Relaxed structures: Cs2TaBr6

One point defect at a time was put into Cs2TaBr6: Cs vacancy; Ta vacancy; Ta interstitial. The perfect cell has 36 atoms. Its lattice was held, and the atoms relaxed.

Cs2TaBr6 (Fm-3m), relaxed in r2SCAN+SOC:
{"group": "Fm-3m", "cell": {"a": 10.866}, "sites": [["Br", "24e", 0, 0, 0.2367], ["Cs", "8c", 0.25, 0.25, 0.25], ["Ta", "4a", 0, 0, 0]]}

A neutral Cs vacancy in Cs2TaBr6 (Fm-3m), 36-atom cell, relaxed in r2SCAN:
{"group": "P-43m", "cell": {"a": 10.85}, "sites": [["Br", "12i", 0.014, 0.2494, 0.7506], ["Br", "12i", 0.2491, 0.2491, 0.5142], ["Cs", "1a", 0, 0, 0], ["Cs", "3c", 0, 0.5, 0.5], ["Cs", "3d", 0, 0, 0.5], ["Ta", "4e", 0.2521, 0.2521, 0.7479]]}

A neutral Cs vacancy in Cs2TaBr6 (Fm-3m), 36-atom cell, relaxed in PBEsol:
{"group": "P-43m", "cell": {"a": 10.642}, "sites": [["Br", "12i", 0.0112, 0.2496, 0.7504], ["Br", "12i", 0.2492, 0.2492, 0.5108], ["Cs", "1a", 0, 0, 0], ["Cs", "3c", 0, 0.5, 0.5], ["Cs", "3d", 0, 0, 0.5], ["Ta", "4e", 0.2523, 0.2523, 0.7477]]}

A neutral Cs vacancy in Cs2TaBr6 (Fm-3m), 36-atom cell, relaxed in r2SCAN+SOC:
{"group": "P-43m", "cell": {"a": 10.866}, "sites": [["Br", "12i", 0.0141, 0.2493, 0.7507], ["Br", "12i", 0.249, 0.249, 0.5146], ["Cs", "1a", 0, 0, 0], ["Cs", "3c", 0, 0.5, 0.5], ["Cs", "3d", 0, 0, 0.5], ["Ta", "4e", 0.2519, 0.2519, 0.7481]]}

A neutral Ta vacancy in Cs2TaBr6 (Fm-3m), 36-atom cell, relaxed in r2SCAN:
{"group": "Pm-3m", "cell": {"a": 10.85}, "sites": [["Br", "6e", 0, 0, 0.2784], ["Br", "6f", 0.2337, 0.5, 0.5], ["Br", "12h", 0, 0.2677, 0.5], ["Cs", "8g", 0.2276, 0.2276, 0.2276], ["Ta", "3c", 0, 0.5, 0.5]]}

A neutral Ta vacancy in Cs2TaBr6 (Fm-3m), 36-atom cell, relaxed in PBEsol:
{"group": "Pm-3m", "cell": {"a": 10.642}, "sites": [["Br", "6e", 0, 0, 0.2774], ["Br", "6f", 0.2368, 0.5, 0.5], ["Br", "12h", 0, 0.2639, 0.5], ["Cs", "8g", 0.2281, 0.2281, 0.2281], ["Ta", "3c", 0, 0.5, 0.5]]}

A neutral Ta vacancy in Cs2TaBr6 (Fm-3m), 36-atom cell, relaxed in r2SCAN+SOC:
{"group": "Pm-3m", "cell": {"a": 10.866}, "sites": [["Br", "6e", 0, 0, 0.2786], ["Br", "6f", 0.2333, 0.5, 0.5], ["Br", "12h", 0, 0.2679, 0.5], ["Cs", "8g", 0.2273, 0.2273, 0.2273], ["Ta", "3c", 0, 0.5, 0.5]]}

A neutral Ta interstitial in Cs2TaBr6 (Fm-3m), 36-atom cell, relaxed in r2SCAN:
{"group": "R-3m", "cell": {"a": 15.344, "c": 18.793}, "sites": [["Br", "18h", 0.0882, 0.1765, 0.4147], ["Br", "18h", 0.092, 0.1841, 0.9097], ["Br", "36i", 0.0089, 0.2535, 0.2554], ["Cs", "6c", 0, 0, 0.2646], ["Cs", "18h", 0.004, 0.502, 0.2496], ["Ta", "6c", 0, 0, 0.0618], ["Ta", "9e", 0, 0.5, 0]]}

A neutral Ta interstitial in Cs2TaBr6 (Fm-3m), 36-atom cell, relaxed in PBEsol:
{"group": "R-3m", "cell": {"a": 15.05, "c": 18.433}, "sites": [["Br", "18h", 0.0873, 0.1746, 0.4157], ["Br", "18h", 0.0932, 0.1865, 0.9096], ["Br", "36i", 0.0069, 0.2525, 0.2542], ["Cs", "6c", 0, 0, 0.2646], ["Cs", "18h", 0.0044, 0.5022, 0.2495], ["Ta", "6c", 0, 0, 0.0632], ["Ta", "9e", 0, 0.5, 0]]}

A neutral Ta interstitial in Cs2TaBr6 (Fm-3m), 36-atom cell, relaxed in r2SCAN+SOC:
{"group": "R-3m", "cell": {"a": 15.367, "c": 18.82}, "sites": [["Br", "18h", 0.0884, 0.1768, 0.4146], ["Br", "18h", 0.0918, 0.1836, 0.9094], ["Br", "36i", 0.009, 0.2535, 0.2554], ["Cs", "6c", 0, 0, 0.2644], ["Cs", "18h", 0.0032, 0.5016, 0.2498], ["Ta", "6c", 0, 0, 0.0619], ["Ta", "9e", 0, 0.5, 0]]}
